Relaxed structures from a DFT study of Al(CH3)F2 adsorbed on Al/Ni-terminated NiAl(110)

They can include metastable forms and reference structures, such as a clean host or a free molecule. Learned potentials proposed many of the starting structures, and made any amorphous part.

A slab (Al33CF2H3Ni32), relaxed in rev-vdW-DF2 with the first 32 atoms held:
71
Lattice="9.9787 0 0 -3.3262 9.408 0 0 0 25" pbc="T T F"
Ni 0 0 6
Al 2.495 0 6
Ni 4.989 0 6
Al 7.484 0 6
Al -0.832 2.352 6
Ni 1.663 2.352 6
Al 4.158 2.352 6
Ni 6.652 2.352 6
Ni -1.663 4.704 6
Al 0.832 4.704 6
Ni 3.326 4.704 6
Al 5.821 4.704 6
Al -2.495 7.056 6
Ni 0 7.056 6
Al 2.495 7.056 6
Ni 4.989 7.056 6
Al 0.832 1.176 8.037
Ni 3.326 1.176 8.037
Al 5.821 1.176 8.037
Ni 8.316 1.176 8.037
Ni 0 3.528 8.037
Al 2.495 3.528 8.037
Ni 4.989 3.528 8.037
Al 7.484 3.528 8.037
Al -0.832 5.88 8.037
Ni 1.663 5.88 8.037
Al 4.158 5.88 8.037
Ni 6.653 5.88 8.037
Ni -1.663 8.232 8.037
Al 0.832 8.232 8.037
Ni 3.326 8.232 8.037
Al 5.821 8.232 8.037
Al 2.49 0.006 10.05
Ni 4.981 0 10.024
Ni 6.663 2.345 10.029
Al -0.823 2.364 10.047
Al 4.158 2.357 10.043
Ni -1.666 4.712 10.024
Al 0.834 4.715 10.044
Ni 3.328 4.703 10.024
Al 5.816 4.702 10.043
Al 2.486 7.05 10.044
Ni -0.004 7.059 10.021
Al 4.149 9.395 10.047
Ni 9.966 0.009 10.114
Ni 1.651 2.348 10.061
Ni 4.989 7.069 10.061
Al 7.477 7.059 10.05
Ni -1.667 8.235 11.94
Ni 3.339 1.193 11.959
Ni 8.27 1.208 11.952
Ni 4.986 3.53 11.966
Ni 0.004 3.573 11.952
Ni 1.649 5.89 11.977
Ni 6.641 5.862 11.959
Ni 3.285 8.213 11.953
Al 5.819 1.177 12.154
Al 2.499 3.548 12.155
Al 7.482 3.53 12.154
Al -0.847 5.897 12.163
Al 4.141 5.869 12.155
Al 0.811 8.241 12.163
Al 0.865 1.205 12.303
Al 5.805 8.191 12.303
F 0.552 1.227 14.181
F 5.681 8.477 14.181
Al 8.735 0.878 14.256
C 7.914 1.458 15.918
H 6.886 1.075 16.008
H 7.866 2.556 15.975
H 8.488 1.098 16.787

A slab (Al33CF2H3Ni32), relaxed in rev-vdW-DF2 with the first 32 atoms held:
71
Lattice="9.9787 0 0 -3.3262 9.408 0 0 0 25" pbc="T T F"
Ni 0 0 6
Al 2.495 0 6
Ni 4.989 0 6
Al 7.484 0 6
Al -0.832 2.352 6
Ni 1.663 2.352 6
Al 4.158 2.352 6
Ni 6.652 2.352 6
Ni -1.663 4.704 6
Al 0.832 4.704 6
Ni 3.326 4.704 6
Al 5.821 4.704 6
Al -2.495 7.056 6
Ni 0 7.056 6
Al 2.495 7.056 6
Ni 4.989 7.056 6
Al 0.832 1.176 8.037
Ni 3.326 1.176 8.037
Al 5.821 1.176 8.037
Ni 8.316 1.176 8.037
Ni 0 3.528 8.037
Al 2.495 3.528 8.037
Ni 4.989 3.528 8.037
Al 7.484 3.528 8.037
Al -0.832 5.88 8.037
Ni 1.663 5.88 8.037
Al 4.158 5.88 8.037
Ni 6.653 5.88 8.037
Ni -1.663 8.232 8.037
Al 0.832 8.232 8.037
Ni 3.326 8.232 8.037
Al 5.821 8.232 8.037
Al -0.817 2.373 10.025
Ni 1.677 2.352 10.026
Ni -1.668 4.716 10.026
Ni 3.325 4.692 10.03
Al 2.474 7.026 10.014
Ni -0.01 7.051 10.03
Al 2.497 0.001 10.053
Ni 5.009 -0.001 10.052
Al 7.491 0.009 10.069
Al 4.168 2.346 10.053
Ni 6.649 2.343 10.061
Al 0.828 4.699 10.051
Al 5.821 4.706 10.053
Ni 4.983 7.074 10.052
Al 7.475 7.063 10.053
Ni 6.646 9.402 10.061
Ni 8.366 1.247 11.916
Ni 3.287 8.176 11.922
Ni 3.352 1.181 11.969
Ni 0.004 3.533 11.976
Ni 4.993 3.512 11.975
Ni 1.649 5.859 11.969
Ni 6.65 5.904 11.969
Ni -1.678 8.23 11.974
Al 4.16 5.869 12.13
Al 0.821 8.23 12.131
Al 0.86 1.189 12.153
Al 2.501 3.522 12.171
Al 7.487 3.558 12.153
Al -0.839 5.884 12.171
Al 5.843 1.175 12.363
Al 5.814 8.252 12.361
F 6.264 0.866 14.225
Al 3.553 8.549 14.242
F 5.384 8.545 14.224
H 3.261 6.614 15.886
H 1.833 7.671 15.917
C 2.932 7.664 15.859
H 3.32 8.162 16.761
